Relaxed point defects in BPO4 (I-4)

Each is one defect in a periodic cell, named by the atoms that it adds and removes. Nearby atoms may have rearranged, and its site needn't be the most stable one. Unless it was free, the lattice is the bulk crystal's, which may come from another functional.

O in place of one B atom (B12O53P13, charge +1), loosely relaxed in r2SCAN:
78
Lattice="8.7015 4.3508 0 6.5261 -6.5261 -3.3299 -2.1754 -2.1754 -9.9896" pbc="T T T"
O 13.047 -4.334 -13.277
O 8.096 -5.415 -12.499
O 5.178 -7.59 -12.382
P 8.712 -2.19 -11.66
P 4.35 -6.463 -11.598
O 5.506 -5.889 -10.792
O 3.249 -2.772 -10.807
O 7.593 -2.776 -10.805
O 11.958 -2.789 -10.804
O 5.495 -1.579 -10.815
O 9.841 -1.594 -10.822
B 6.564 -6.524 -9.954
B 2.194 -2.174 -9.995
B 6.535 -2.187 -9.998
B 10.868 -2.188 -9.98
O 2.767 -5.479 -9.175
O 1.562 -3.228 -9.207
O 5.944 -3.227 -9.165
O 10.283 -3.244 -9.17
O 2.775 -1.126 -9.161
O 7.126 -1.112 -9.167
O 7.154 -5.47 -9.146
O 5.685 1.066 -9.04
P 2.161 -4.341 -8.354
P 6.53 -4.351 -8.313
P 10.878 -4.356 -8.309
P 6.523 -0.054 -8.271
P 2.175 -0.003 -8.319
O 5.38 -4.955 -7.507
O 9.75 -4.948 -7.466
O 3.289 -3.719 -7.533
O 12.005 -3.749 -7.474
O 1.058 -0.603 -7.466
O 5.374 -0.638 -7.46
O 9.743 -0.581 -7.5
O 3.293 0.601 -7.47
O 7.622 0.615 -7.476
O 7.632 -3.756 -7.44
B 4.332 -4.319 -6.719
B 8.709 0.006 -6.656
B 8.696 -4.356 -6.644
B 4.314 -0.002 -6.625
O 4.946 -3.284 -5.892
O 8.106 -1.057 -5.854
O 12.377 -1.014 -5.892
O 8.101 -5.452 -5.834
O 9.294 -3.316 -5.816
O 3.718 -1.057 -5.823
O -0.589 -1.037 -5.821
O 4.944 1.035 -5.819
O 9.292 1.06 -5.843
P 4.344 -2.191 -5.013
P 8.693 -2.177 -4.995
P 12.974 -2.139 -5.044
P 8.711 2.182 -4.985
O 5.324 -5.623 -4.252
O 3.233 -2.833 -4.184
O 7.56 -2.771 -4.159
O 11.906 -2.771 -4.172
O 1.152 -1.586 -4.157
O 5.456 -1.587 -4.159
O 9.806 -1.574 -4.141
O 7.595 1.597 -4.124
B 2.198 -2.22 -3.364
B 6.522 -2.158 -3.346
B 10.854 -2.179 -3.325
B 6.535 2.19 -3.32
O 2.86 -1.159 -2.559
O 5.929 -3.227 -2.504
O 7.119 -1.109 -2.529
O 11.477 -1.144 -2.51
O 10.297 1.11 -2.518
O 5.941 1.152 -2.487
O 7.129 3.284 -2.504
P 2.255 -0.032 -1.717
P 6.538 0.011 -1.667
O 1.206 -0.89 -0.926
O 3.326 0.605 -0.85

O in place of one B atom (B12O53P13, charge +3), loosely relaxed in r2SCAN:
78
Lattice="8.7015 4.3508 0 6.5261 -6.5261 -3.3299 -2.1754 -2.1754 -9.9896" pbc="T T T"
O 8.047 -5.461 -12.52
O 5.07 -7.754 -12.39
P 8.692 -2.256 -11.671
P 4.286 -6.463 -11.59
O 5.508 -5.973 -10.874
O 9.801 -1.6 -10.851
O 3.257 -2.776 -10.803
O 7.57 -2.797 -10.798
O 11.906 -2.794 -10.807
O 5.491 -1.56 -10.836
B 6.561 -6.551 -9.967
B 2.255 -2.165 -9.958
B 6.514 -2.179 -10.016
B 10.815 -2.168 -9.979
O 6.524 2.173 -9.797
O 2.752 -5.452 -9.21
O 7.103 -5.456 -9.186
O 1.595 -3.191 -9.16
O 5.92 -3.188 -9.151
O 7.118 -1.059 -9.211
O 10.252 -3.199 -9.144
O 2.82 -1.115 -9.138
O 5.754 1.22 -9.015
P 2.154 -4.351 -8.34
P 6.528 -4.329 -8.337
P 10.882 -4.324 -8.327
P 2.167 -0.005 -8.312
P 6.559 -0.047 -8.256
O 9.767 -4.953 -7.489
O 5.4 -4.917 -7.473
O 7.652 -3.745 -7.488
O 12.011 -3.737 -7.481
O 1.07 -0.631 -7.453
O 5.337 -0.557 -7.538
O 9.727 -0.6 -7.513
O 7.64 0.629 -7.463
O 3.262 0.656 -7.476
O 3.257 -3.792 -7.432
B 4.404 -4.252 -6.689
B 8.721 -4.319 -6.702
B 4.299 0.077 -6.651
B 8.729 0.001 -6.642
O 8.127 -5.447 -5.879
O 4.964 -3.19 -5.889
O 8.103 -1.049 -5.851
O 4.958 1.101 -5.873
O 9.304 -3.305 -5.85
O -0.594 -1.046 -5.823
O 3.738 -0.98 -5.816
O 9.324 1.053 -5.845
O 3.827 -5.265 -5.686
P 12.968 -2.251 -5.018
P 8.698 -2.18 -5.012
P 4.378 -2.09 -5.001
P 8.704 2.166 -5.002
O 5.295 -5.659 -4.275
O 7.569 -2.785 -4.177
O 11.879 -2.845 -4.181
O 9.818 -1.589 -4.156
O 7.59 1.564 -4.155
O 3.295 -2.72 -4.109
O 1.141 -1.602 -4.146
O 5.499 -1.524 -4.145
B 2.116 -2.303 -3.378
B 6.556 -2.155 -3.357
B 6.525 2.138 -3.363
B 10.816 -2.224 -3.317
O 5.923 -3.276 -2.566
O 10.258 0.987 -2.605
O 7.144 -1.158 -2.489
O 11.473 -1.223 -2.49
O 5.936 1.108 -2.528
O 7.134 3.25 -2.531
O 2.706 -1.306 -2.336
P 6.547 -0.006 -1.679
P 2.291 0.069 -1.694
O 1.289 -0.923 -1.003
O 3.373 0.645 -0.841

O in place of one B atom (B12O53P13, charge -3), loosely relaxed in r2SCAN:
78
Lattice="8.7015 4.3508 0 6.5261 -6.5261 -3.3299 -2.1754 -2.1754 -9.9896" pbc="T T T"
O 8.125 -5.447 -12.493
O 5.255 -7.476 -12.427
P 4.516 -6.522 -11.625
P 8.754 -2.179 -11.64
O 9.932 -1.608 -10.861
O 3.331 -2.802 -10.752
O 12.065 -2.771 -10.758
O 5.545 -1.591 -10.813
O 7.659 -2.736 -10.734
O 5.491 -5.791 -10.614
B 2.186 -2.203 -10.024
B 10.982 -2.211 -10.021
B 6.535 -6.476 -9.917
B 6.582 -2.14 -9.931
O 1.562 -3.266 -9.236
O 10.325 -3.265 -9.215
O 5.979 -3.244 -9.157
O 2.767 -5.499 -9.126
O 7.204 -5.486 -9.055
O 2.748 -1.174 -9.128
O 7.115 -1.135 -9.076
O 5.653 1.004 -9.099
P 2.132 -4.356 -8.346
P 6.528 -4.358 -8.273
P 10.88 -4.367 -8.314
P 2.18 -0.032 -8.295
P 6.404 0.037 -8.324
O 5.34 -4.96 -7.54
O 9.723 -4.932 -7.504
O 3.246 -3.713 -7.52
O 9.696 -0.572 -7.503
O 3.316 0.539 -7.451
O 7.598 -3.774 -7.357
O 11.965 -3.755 -7.439
O 1.059 -0.576 -7.416
O 7.563 0.607 -7.442
O 5.433 -0.719 -7.325
B 4.276 -4.382 -6.699
B 8.609 0.007 -6.679
B 8.689 -4.426 -6.59
B 4.373 -0.073 -6.617
O 12.332 -1.073 -5.968
O 4.922 -3.319 -5.903
O 8.165 -5.513 -5.836
O 9.297 -3.346 -5.787
O 13.606 -3.236 -5.79
O 3.713 -1.08 -5.775
O 8.092 -1.097 -5.843
O -0.595 -1.033 -5.781
O 4.951 1.008 -5.782
O 9.226 1.034 -5.813
P 4.336 -2.245 -5.001
P 8.688 -2.205 -4.977
P 8.677 2.174 -4.954
P 13.086 -2.002 -4.932
O 5.831 -5.71 -4.746
O 3.193 -2.889 -4.224
O 11.898 -2.766 -4.207
O 7.561 -2.79 -4.138
O 5.445 -1.663 -4.135
O 1.135 -1.618 -4.145
O 9.792 -1.597 -4.117
O 7.557 1.616 -4.082
O 13.444 -0.951 -3.725
B 2.239 -2.195 -3.355
B 6.524 -2.201 -3.286
B 10.898 -2.216 -3.344
B 6.509 2.252 -3.23
O 2.942 -1.13 -2.704
O 7.142 -1.056 -2.574
O 11.437 -1.175 -2.47
O 10.34 1.111 -2.499
O 5.997 -3.152 -2.367
O 5.93 1.153 -2.429
P 2.231 -0.162 -1.669
P 6.573 0.015 -1.644
O 1.298 -0.94 -0.882
O 3.417 0.542 -0.931

O in place of one B atom (B12O53P13, charge -5), loosely relaxed in r2SCAN:
78
Lattice="8.7015 4.3508 0 6.5261 -6.5261 -3.3299 -2.1754 -2.1754 -9.9896" pbc="T T T"
O 5.271 -7.544 -12.365
O 8.082 -5.464 -12.444
P 8.77 -2.173 -11.652
P 4.511 -6.561 -11.62
O 9.948 -1.599 -10.875
O 3.318 -2.82 -10.754
O 5.533 -1.568 -10.838
O 7.666 -2.676 -10.727
O 12.083 -2.736 -10.691
O 5.506 -5.798 -10.639
B 2.122 -2.232 -10.051
B 6.58 -2.113 -9.953
B 11.001 -2.121 -9.972
B 6.542 -6.478 -9.928
O 1.43 -3.305 -9.392
O 5.981 -3.225 -9.246
O 10.362 -3.198 -9.171
O 2.695 -1.199 -9.153
O 7.218 -5.457 -9.111
O 2.746 -5.405 -9.098
O 5.581 0.889 -9.074
O 7.111 -1.149 -9.042
P 6.498 -4.335 -8.342
P 10.929 -4.32 -8.305
P 2.085 -4.23 -8.32
P 2.161 -0.067 -8.296
P 6.377 -0.008 -8.276
O 5.24 -4.858 -7.715
O 9.602 -0.546 -7.556
O 9.744 -4.881 -7.538
O 2.987 -3.428 -7.506
O 7.572 -3.76 -7.413
O 12.012 -3.742 -7.406
O 1.054 -0.619 -7.394
O 3.311 0.474 -7.441
O 7.508 0.632 -7.419
O 5.447 -0.766 -7.246
B 8.589 0.022 -6.694
B 8.696 -4.379 -6.647
B 4.368 -0.099 -6.581
B 4.903 -4.797 -6.264
O 8.236 -5.474 -5.909
O 5.045 -3.289 -5.883
O 12.349 -1.041 -5.871
O 9.27 -3.285 -5.844
O 8.048 -1.069 -5.837
O 4.956 1.046 -5.799
O 9.191 1.046 -5.813
O 3.741 -1.077 -5.705
O -0.59 -1.005 -5.744
O 5.816 -5.571 -5.58
P 4.39 -2.281 -4.997
P 8.654 -2.183 -4.987
P 8.693 2.189 -4.936
P 13.195 -1.956 -4.789
O 3.254 -2.92 -4.199
O 7.531 -2.813 -4.169
O 11.775 -2.778 -4.239
O 1.199 -1.62 -4.186
O 5.448 -1.64 -4.074
O 9.703 -1.586 -4.077
O 7.608 1.652 -4.018
O 13.53 -1.34 -3.489
B 2.284 -2.204 -3.372
B 10.879 -2.238 -3.362
B 6.524 -2.228 -3.279
B 6.53 2.267 -3.121
O 2.957 -1.129 -2.705
O 7.17 -1.119 -2.522
O 5.911 1.066 -2.486
O 10.361 1.129 -2.508
O 6.002 -3.209 -2.39
O 11.35 -1.195 -2.447
O 7.067 3.164 -2.235
P 2.217 -0.124 -1.726
P 6.565 -0.018 -1.642
O 1.216 -0.847 -0.973
O 3.408 0.569 -0.982

O in place of one B atom (B12O53P13, charge +2, atomic moments summing to 0.9 μB), loosely relaxed in r2SCAN:
78
Lattice="8.7015 4.3508 0 6.5261 -6.5261 -3.3299 -2.1754 -2.1754 -9.9896" pbc="T T T"
O 13.031 -4.324 -13.09
O 8.059 -5.435 -12.505
O 5.05 -7.733 -12.36
P 8.702 -2.204 -11.672
P 4.284 -6.455 -11.553
O 5.501 -5.951 -10.839
O 3.256 -2.783 -10.796
O 7.578 -2.764 -10.809
O 11.913 -2.799 -10.77
O 5.485 -1.57 -10.828
O 9.818 -1.596 -10.822
B 6.568 -6.543 -9.959
B 2.215 -2.171 -9.985
B 6.524 -2.167 -10.012
B 10.816 -2.174 -9.949
O 2.754 -5.464 -9.182
O 7.132 -5.453 -9.189
O 1.568 -3.206 -9.182
O 2.79 -1.116 -9.16
O 7.114 -1.039 -9.213
O 5.954 -3.186 -9.143
O 10.247 -3.216 -9.124
O 5.74 1.244 -8.96
P 2.162 -4.331 -8.343
P 6.54 -4.34 -8.329
P 10.874 -4.342 -8.301
P 2.165 -0.005 -8.321
P 6.558 -0.031 -8.249
O 9.766 -4.965 -7.458
O 5.389 -4.947 -7.515
O 7.648 -3.775 -7.45
O 3.294 -3.728 -7.511
O 12.01 -3.742 -7.472
O 1.061 -0.625 -7.463
O 5.355 -0.564 -7.518
O 9.755 -0.58 -7.483
O 3.269 0.634 -7.476
O 7.65 0.632 -7.456
B 4.379 -4.279 -6.729
B 8.705 -4.37 -6.649
B 4.302 0.048 -6.642
B 8.733 0.002 -6.629
O 8.119 -5.49 -5.853
O 4.989 -3.239 -5.926
O 8.104 -1.064 -5.858
O 9.288 -3.331 -5.81
O -0.584 -1.042 -5.814
O 3.741 -1.026 -5.843
O 12.435 -0.951 -5.813
O 4.942 1.079 -5.847
O 9.312 1.051 -5.818
P 4.361 -2.163 -5.038
P 8.683 -2.19 -4.998
P 12.942 -2.182 -5.036
P 8.721 2.18 -4.976
O 5.249 -5.612 -4.256
O 3.246 -2.834 -4.24
O 7.546 -2.787 -4.168
O 11.864 -2.801 -4.185
O 1.168 -1.582 -4.155
O 5.456 -1.576 -4.151
O 9.789 -1.58 -4.138
O 7.604 1.593 -4.119
B 2.212 -2.253 -3.404
B 6.523 -2.162 -3.356
B 10.818 -2.194 -3.316
B 6.531 2.169 -3.329
O 2.913 -1.215 -2.564
O 10.312 1.076 -2.571
O 5.914 -3.276 -2.534
O 11.466 -1.178 -2.497
O 7.114 -1.144 -2.509
O 5.935 1.128 -2.505
O 7.121 3.277 -2.502
P 2.321 -0.047 -1.756
P 6.534 -0.003 -1.671
O 1.321 -0.981 -1.008
O 3.356 0.608 -0.864

O in place of one B atom (B12O53P13, charge -2, atomic moments summing to 0.9 μB), loosely relaxed in r2SCAN:
78
Lattice="8.7015 4.3508 0 6.5261 -6.5261 -3.3299 -2.1754 -2.1754 -9.9896" pbc="T T T"
O 8.118 -5.419 -12.47
O 5.237 -7.494 -12.422
P 4.507 -6.528 -11.622
P 8.741 -2.182 -11.635
O 3.254 -2.786 -10.785
O 7.626 -2.758 -10.768
O 12.038 -2.77 -10.778
O 5.498 -1.591 -10.798
O 9.901 -1.601 -10.838
O 5.478 -5.8 -10.616
B 2.139 -2.197 -10.009
B 10.977 -2.199 -10.019
B 6.529 -6.476 -9.916
B 6.555 -2.153 -9.946
O 1.551 -3.264 -9.2
O 5.952 -3.251 -9.166
O 10.339 -3.25 -9.202
O 2.784 -5.484 -9.138
O 7.198 -5.481 -9.059
O 2.721 -1.157 -9.15
O 7.109 -1.146 -9.104
O 5.643 0.975 -9.105
P 2.142 -4.364 -8.331
P 10.908 -4.361 -8.327
P 6.541 -4.341 -8.283
P 2.171 -0.024 -8.29
P 6.402 0.012 -8.326
O 5.38 -4.944 -7.491
O 9.762 -4.915 -7.495
O 12.017 -3.758 -7.463
O 3.257 -3.734 -7.487
O 9.71 -0.594 -7.493
O 3.318 0.53 -7.453
O 7.57 0.592 -7.469
O 7.635 -3.727 -7.411
O 1.046 -0.571 -7.421
O 5.435 -0.736 -7.324
B 4.313 -4.352 -6.681
B 8.616 0.006 -6.69
B 8.716 -4.367 -6.633
B 4.377 -0.074 -6.62
O 8.156 -5.455 -5.888
O 4.939 -3.307 -5.863
O 12.4 -1.054 -5.885
O 9.31 -3.308 -5.804
O 3.715 -1.072 -5.758
O 8.087 -1.071 -5.831
O -0.592 -1.029 -5.766
O 4.964 1.013 -5.801
O 9.243 1.047 -5.846
P 4.351 -2.214 -4.973
P 8.688 -2.182 -4.979
P 13.051 -2.109 -4.957
P 8.703 2.171 -4.967
O 5.922 -5.714 -4.748
O 3.24 -2.878 -4.161
O 11.871 -2.785 -4.205
O 1.167 -1.622 -4.159
O 7.574 -2.785 -4.136
O 5.468 -1.629 -4.124
O 9.794 -1.579 -4.113
O 7.599 1.594 -4.079
O 13.674 -1.223 -3.694
B 2.231 -2.203 -3.333
B 6.535 -2.201 -3.279
B 10.872 -2.2 -3.326
B 6.528 2.196 -3.265
O 2.9 -1.135 -2.622
O 11.467 -1.151 -2.494
O 7.143 -1.087 -2.528
O 5.925 1.131 -2.465
O 10.322 1.114 -2.49
O 5.985 -3.183 -2.405
O 7.104 3.244 -2.443
P 2.168 -0.096 -1.704
P 6.543 0 -1.641
O 1.063 -0.804 -1.021
O 3.304 0.544 -0.868

O in place of one B atom (B12O53P13, charge -4, atomic moments summing to 0.9 μB), loosely relaxed in r2SCAN:
78
Lattice="8.7015 4.3508 0 6.5261 -6.5261 -3.3299 -2.1754 -2.1754 -9.9896" pbc="T T T"
O 5.239 -7.53 -12.372
O 8.096 -5.442 -12.445
P 4.511 -6.539 -11.606
P 8.763 -2.171 -11.636
O 9.928 -1.587 -10.855
O 3.292 -2.814 -10.772
O 5.518 -1.582 -10.822
O 7.652 -2.71 -10.743
O 12.063 -2.728 -10.709
O 5.505 -5.791 -10.628
B 2.104 -2.228 -10.059
B 10.995 -2.115 -9.966
B 6.542 -6.476 -9.92
B 6.568 -2.133 -9.948
O 1.43 -3.298 -9.383
O 5.973 -3.245 -9.21
O 10.355 -3.198 -9.17
O 2.683 -1.186 -9.171
O 7.222 -5.464 -9.092
O 2.76 -5.406 -9.104
O 7.1 -1.149 -9.066
O 5.582 0.915 -9.07
P 6.532 -4.337 -8.311
P 10.923 -4.329 -8.322
P 2.098 -4.23 -8.328
P 2.159 -0.064 -8.297
P 6.377 -0.005 -8.29
O 5.331 -4.903 -7.596
O 9.62 -0.551 -7.563
O 9.763 -4.895 -7.523
O 3.025 -3.448 -7.517
O 12.021 -3.755 -7.433
O 7.619 -3.736 -7.417
O 1.043 -0.607 -7.405
O 3.307 0.477 -7.448
O 7.513 0.616 -7.428
O 5.435 -0.765 -7.271
B 8.602 0.014 -6.709
B 8.716 -4.382 -6.641
B 4.367 -0.096 -6.594
B 4.889 -4.719 -6.202
O 8.203 -5.477 -5.926
O 5.03 -3.285 -5.852
O 12.338 -1.048 -5.887
O 9.299 -3.305 -5.815
O 8.077 -1.077 -5.836
O 4.955 1.044 -5.819
O 9.204 1.046 -5.834
O 3.736 -1.072 -5.709
O -0.592 -1.01 -5.748
O 5.787 -5.515 -5.398
P 4.378 -2.252 -4.975
P 8.675 -2.187 -4.983
P 8.696 2.177 -4.955
P 13.106 -2.045 -4.884
O 3.251 -2.915 -4.186
O 7.548 -2.802 -4.159
O 11.821 -2.784 -4.204
O 1.184 -1.63 -4.179
O 5.453 -1.624 -4.076
O 9.746 -1.589 -4.081
O 7.603 1.624 -4.046
O 13.563 -1.34 -3.59
B 2.264 -2.208 -3.36
B 6.531 -2.216 -3.277
B 10.871 -2.225 -3.332
B 6.526 2.218 -3.191
O 2.936 -1.134 -2.694
O 11.419 -1.179 -2.455
O 7.172 -1.114 -2.521
O 5.917 1.075 -2.487
O 10.346 1.115 -2.506
O 5.995 -3.2 -2.397
O 7.069 3.179 -2.318
P 2.191 -0.123 -1.727
P 6.557 -0.021 -1.64
O 1.174 -0.836 -0.983
O 3.376 0.573 -0.98

O in place of one P atom (B13O53P12, charge +1), loosely relaxed in r2SCAN:
78
Lattice="8.7015 4.3508 0 6.5261 -6.5261 -3.3299 -2.1754 -2.1754 -9.9896" pbc="T T T"
O 4.799 -7.436 -12.568
O 8.108 -5.478 -12.481
O 3.656 -6.601 -12.183
O 4.197 -5.289 -11.979
P 8.665 -2.192 -11.66
O 12.008 -2.803 -10.87
O 9.85 -1.555 -10.919
O 5.467 -1.524 -10.867
O 3.262 -2.815 -10.849
O 7.575 -2.739 -10.741
O 6.116 -5.53 -10.279
B 6.551 -6.86 -10.154
B 10.898 -2.119 -10.099
B 2.211 -2.205 -10.045
B 6.511 -2.06 -9.998
O 7.188 -5.183 -9.268
O 10.363 -3.236 -9.308
O 2.772 -5.454 -9.238
O 1.575 -3.223 -9.213
O 2.842 -1.158 -9.222
O 7.116 -0.979 -9.241
O 5.869 -3.029 -9.083
O 5.895 1.234 -9.104
P 2.154 -4.36 -8.371
P 10.884 -4.337 -8.386
P 2.224 -0.076 -8.358
P 6.469 -4.156 -8.276
P 6.51 0.075 -8.318
O 9.715 -4.896 -7.575
O 5.391 -4.906 -7.523
O 3.256 -3.765 -7.49
O 11.98 -3.743 -7.507
O 1.095 -0.797 -7.545
O 5.408 -0.599 -7.498
O 9.72 -0.623 -7.549
O 7.637 -3.684 -7.44
O 3.262 0.493 -7.411
O 7.639 0.615 -7.442
B 4.29 -4.381 -6.672
B 8.716 -4.343 -6.667
B 8.694 -0.056 -6.678
B 4.383 -0.053 -6.619
O 8.114 -5.418 -5.882
O -0.589 -1.15 -5.915
O 8.096 -1.115 -5.858
O 12.405 -1.129 -5.919
O 4.897 -3.378 -5.795
O 9.324 -3.334 -5.818
O 4.968 1.036 -5.847
O 9.321 0.964 -5.819
O 3.853 -1.088 -5.734
P 8.69 -2.221 -4.985
P 13 -2.223 -5.037
P 8.691 2.077 -5.001
P 4.332 -2.274 -4.908
O 5.422 -5.944 -4.221
O 11.894 -2.799 -4.159
O 1.064 -1.601 -4.159
O 7.53 1.536 -4.198
O 3.137 -2.828 -4.139
O 7.562 -2.839 -4.15
O 9.783 -1.617 -4.111
O 5.406 -1.836 -3.922
B 6.484 2.147 -3.361
B 6.446 -6.452 -3.338
B 2.103 -2.21 -3.313
B 10.847 -2.216 -3.317
B 6.614 -2.242 -3.235
O 5.885 1.078 -2.567
O 2.683 -1.169 -2.469
O 11.427 -1.171 -2.479
O 7.191 -1.105 -2.543
O 10.194 1.08 -2.516
O 7.094 3.169 -2.52
P 2.175 0.019 -1.658
P 6.536 0 -1.702
O 3.355 0.601 -0.884
O 1.082 -0.464 -0.697

O in place of one P atom (B13O53P12, charge +3), loosely relaxed in r2SCAN:
78
Lattice="8.7015 4.3508 0 6.5261 -6.5261 -3.3299 -2.1754 -2.1754 -9.9896" pbc="T T T"
O 8.139 -5.324 -12.479
O 5.213 -7.724 -11.788
O 4.893 -6.539 -11.707
P 8.63 -2.139 -11.69
O 5.537 -5.78 -10.794
O 3.318 -2.778 -10.788
O 7.583 -2.801 -10.808
O 5.521 -1.515 -10.752
O 9.711 -1.405 -10.829
O 11.3 -3.162 -10.318
B 10.782 -1.866 -10.109
B 6.556 -2.197 -9.96
B 2.239 -2.137 -10.013
B 6.677 -6.533 -9.913
O 10.217 -3.539 -9.34
O 2.737 -5.406 -9.224
O 5.927 -3.245 -9.165
O 1.607 -3.138 -9.16
O 2.809 -1.053 -9.221
O 5.933 1 -9.226
O 7.166 -5.443 -9.147
O 7.2 -1.193 -9.119
P 2.24 0.061 -8.356
P 10.875 -4.551 -8.281
P 2.171 -4.267 -8.318
P 6.531 -4.332 -8.286
P 6.547 -0.098 -8.296
O 5.416 -4.964 -7.462
O 9.675 -5.011 -7.491
O 3.328 -3.751 -7.486
O 11.914 -3.796 -7.485
O 5.4 -0.683 -7.491
O 9.753 -0.552 -7.514
O 1.097 -0.548 -7.506
O 3.364 0.614 -7.489
O 7.611 0.595 -7.464
O 7.638 -3.732 -7.428
B 4.362 -4.372 -6.659
B 4.35 -0.084 -6.681
B 8.704 0.021 -6.667
B 8.668 -4.363 -6.625
O 3.647 -1.125 -5.917
O -0.596 -1.003 -5.888
O 9.286 1.091 -5.871
O 8.075 -5.417 -5.792
O 4.92 -3.318 -5.787
O 9.332 -3.336 -5.824
O 8.145 -1.062 -5.85
O 12.457 -1.051 -5.824
O 4.983 0.848 -5.734
P 4.135 -2.259 -5.043
P 8.808 -2.154 -5.029
P 13.048 -2.2 -5.039
P 8.646 2.185 -5.028
O 7.491 1.576 -4.251
O 5.59 -6.062 -4.23
O 3.016 -2.859 -4.229
O 9.922 -1.545 -4.202
O 11.999 -2.768 -4.103
O 7.672 -2.717 -4.108
O 1.01 -1.536 -4.138
O 5.129 -1.508 -4.029
B 2.036 -2.187 -3.352
B 6.5 2.164 -3.368
B 10.941 -2.124 -3.329
B 6.85 -2.064 -3.236
O 5.545 -2.567 -3.052
O 7.104 3.219 -2.577
O 2.713 -1.165 -2.543
O 7.305 -1.012 -2.496
O 11.507 -1.032 -2.524
O 5.952 1.118 -2.502
O 10.134 1.133 -2.514
P 2.236 -0.006 -1.687
P 6.588 0.066 -1.616
O 3.39 0.594 -0.909
O 1.207 -0.586 -0.662
B 8.612 3.929 -0.265

O in place of one P atom (B13O53P12, charge -1), loosely relaxed in r2SCAN:
78
Lattice="8.7015 4.3508 0 6.5261 -6.5261 -3.3299 -2.1754 -2.1754 -9.9896" pbc="T T T"
B 13.006 -4.3 -13.258
O 8.107 -5.431 -12.528
O 5.015 -7.59 -12.418
O 4.358 -6.635 -11.692
P 8.727 -2.184 -11.656
O 3.241 -2.783 -10.814
O 7.602 -2.771 -10.8
O 5.488 -1.609 -10.829
O 9.853 -1.608 -10.819
O 5.604 -5.702 -10.738
O 11.816 -3.128 -10.69
B 6.519 -6.481 -10.019
B 10.919 -2.271 -10.02
B 2.204 -2.191 -9.99
B 6.541 -2.176 -9.994
O 2.799 -5.528 -9.195
O 1.598 -3.261 -9.195
O 2.799 -1.143 -9.159
O 7.115 -1.084 -9.192
O 7.196 -5.471 -9.127
O 5.964 -3.213 -9.139
O 10.208 -3.235 -9.092
O 5.913 1.162 -9.126
P 2.201 -4.401 -8.368
P 10.855 -4.362 -8.291
P 6.56 -4.348 -8.31
P 2.18 -0.011 -8.333
P 6.53 0.021 -8.314
O 5.434 -4.948 -7.469
O 3.315 -3.783 -7.52
O 11.989 -3.76 -7.458
O 1.079 -0.61 -7.475
O 5.414 -0.582 -7.47
O 9.773 -0.606 -7.494
O 3.309 0.623 -7.516
O 7.67 0.604 -7.487
O 9.757 -4.982 -7.419
O 7.667 -3.74 -7.448
B 4.36 -4.347 -6.675
B 4.331 0.014 -6.67
B 8.728 0.001 -6.668
B 8.709 -4.346 -6.625
O 4.924 -3.279 -5.86
O 3.699 -1.055 -5.904
O -0.594 -1.035 -5.861
O 8.09 -5.383 -5.789
O 9.321 -3.291 -5.825
O 8.122 -1.047 -5.849
O 12.469 -1.05 -5.842
O 4.914 1.037 -5.807
O 9.313 1.064 -5.844
P 8.687 -2.177 -4.985
P 13.058 -2.167 -4.987
P 4.333 -2.141 -5.028
P 8.697 2.198 -5.017
O 5.48 -1.476 -4.268
O 7.556 -2.786 -4.181
O 11.928 -2.773 -4.163
O 3.218 -2.718 -4.16
O 7.578 1.592 -4.167
O 5.465 -5.907 -4.122
O 1.104 -1.564 -4.14
O 9.813 -1.575 -4.142
B 6.441 -2.224 -3.363
B 2.161 -2.163 -3.323
B 10.867 -2.183 -3.334
B 6.531 2.171 -3.327
O 5.625 -3.172 -2.769
O 7.102 -1.158 -2.535
O 2.721 -1.116 -2.46
O 11.468 -1.141 -2.517
O 5.949 1.113 -2.508
O 10.289 1.111 -2.514
O 7.138 3.233 -2.496
P 6.539 -0.039 -1.686
P 2.171 0.027 -1.616
O 3.327 0.61 -0.812
O 1.067 -0.518 -0.708

O in place of one P atom (B13O53P12, charge -3), loosely relaxed in r2SCAN:
78
Lattice="8.7015 4.3508 0 6.5261 -6.5261 -3.3299 -2.1754 -2.1754 -9.9896" pbc="T T T"
B 12.989 -4.334 -13.23
O 8.154 -5.445 -12.524
O 4.739 -7.651 -12.336
O 3.62 -6.896 -11.934
P 8.762 -2.21 -11.662
O 3.263 -2.798 -10.796
O 7.666 -2.814 -10.78
O 5.529 -1.689 -10.83
O 9.903 -1.628 -10.839
O 11.849 -3.144 -10.664
O 5.575 -5.553 -10.591
B 6.409 -6.33 -10.018
B 10.93 -2.289 -9.997
B 2.215 -2.198 -9.982
B 6.585 -2.247 -9.971
O 2.808 -5.535 -9.182
O 1.61 -3.277 -9.207
O 7.135 -1.135 -9.178
O 5.868 1.043 -9.189
O 6.031 -3.253 -9.105
O 10.222 -3.217 -9.062
O 2.789 -1.163 -9.145
O 7.318 -5.543 -8.947
P 2.239 -4.393 -8.362
P 6.607 -4.399 -8.265
P 10.842 -4.384 -8.293
P 2.149 -0.045 -8.29
P 6.5 -0.038 -8.312
O 3.346 -3.765 -7.528
O 1.009 -0.6 -7.493
O 5.401 -0.64 -7.459
O 9.8 -0.577 -7.494
O 3.288 0.537 -7.456
O 7.647 0.571 -7.501
O 9.745 -4.995 -7.418
O 5.452 -4.95 -7.426
O 11.966 -3.79 -7.441
O 7.672 -3.713 -7.363
B 8.738 0.021 -6.679
B 8.71 -4.357 -6.6
B 4.399 -4.301 -6.635
B 4.312 -0.089 -6.583
O 8.209 -1.069 -5.875
O 9.283 1.091 -5.855
O 8.098 -5.399 -5.76
O 4.963 -3.285 -5.836
O 9.377 -3.331 -5.788
O 3.736 -1.097 -5.779
O 12.458 -1.053 -5.847
O -0.653 -1.019 -5.814
O 4.896 1.055 -5.835
P 8.741 -2.186 -4.991
P 13.064 -2.182 -5.026
P 8.647 2.218 -5.016
P 4.529 -2.173 -4.812
O 5.811 -1.151 -4.728
O 5.489 -5.972 -4.186
O 11.949 -2.804 -4.185
O 3.119 -2.71 -4.239
O 7.587 -2.747 -4.194
O 7.538 1.535 -4.175
O 1.018 -1.588 -4.07
O 9.86 -1.587 -4.135
B 6.429 -1.944 -3.675
O 5.265 -2.72 -3.406
B 2.155 -2.188 -3.368
B 10.909 -2.217 -3.329
B 6.523 2.143 -3.336
O 7.055 -1.129 -2.606
O 7.135 3.223 -2.55
O 11.516 -1.165 -2.519
O 2.712 -1.136 -2.462
O 10.298 1.076 -2.496
O 5.949 1.131 -2.445
P 6.549 -0.057 -1.681
P 2.175 -0.001 -1.601
O 3.354 0.589 -0.828
O 1.105 -0.531 -0.655
